Relaxed crystal structures

InSn2Sb (I-42d), relaxed in r2SCAN+rVV10:
{"group": "I-42d", "cell": {"a": 6.555, "c": 13.112}, "sites": [["In", "4a", 0, 0, 0], ["Sn", "8d", 0.2428, 0.25, 0.125], ["Sb", "4b", 0, 0, 0.5]]}

InSn2Sb (I-42d), relaxed in MS2:
{"group": "I-42d", "cell": {"a": 6.618, "c": 13.241}, "sites": [["In", "4a", 0, 0, 0], ["Sn", "8d", 0.2419, 0.25, 0.125], ["Sb", "4b", 0, 0, 0.5]]}

AgInSe2 (I-42d), relaxed in r2SCAN+rVV10:
{"group": "I-42d", "cell": {"a": 6.117, "c": 11.803}, "sites": [["Ag", "4a", 0, 0, 0], ["In", "4b", 0, 0, 0.5], ["Se", "8d", 0.2555, 0.25, 0.125]]}

In2BiSb (I-42d), relaxed in r2SCAN+rVV10:
{"group": "I-42d", "cell": {"a": 6.619, "c": 13.223}, "sites": [["In", "8d", 0.2589, 0.25, 0.125], ["Bi", "4a", 0, 0, 0], ["Sb", "4b", 0, 0, 0.5]]}

CuInTe2 (I-42d), relaxed in r2SCAN+rVV10:
{"group": "I-42d", "cell": {"a": 6.197, "c": 12.416}, "sites": [["Cu", "4a", 0, 0, 0], ["In", "4b", 0, 0, 0.5], ["Te", "8d", 0.2157, 0.25, 0.125]]}

AgInTe2 (I-42d), relaxed in r2SCAN+rVV10:
{"group": "I-42d", "cell": {"a": 6.477, "c": 12.756}, "sites": [["Ag", "4a", 0, 0, 0], ["In", "4b", 0, 0, 0.5], ["Te", "8d", 0.2458, 0.25, 0.125]]}

CuInS2 (I-42d), relaxed in r2SCAN+rVV10:
{"group": "I-42d", "cell": {"a": 5.496, "c": 11.089}, "sites": [["Cu", "4a", 0, 0, 0], ["In", "4b", 0, 0, 0.5], ["S", "8d", 0.2208, 0.25, 0.125]]}

Sn (Pm-3m), no spin, relaxed in r2SCAN+rVV10:
{"group": "Pm-3m", "cell": {"a": 3.039}, "sites": [["Sn", "1a", 0, 0, 0]]}
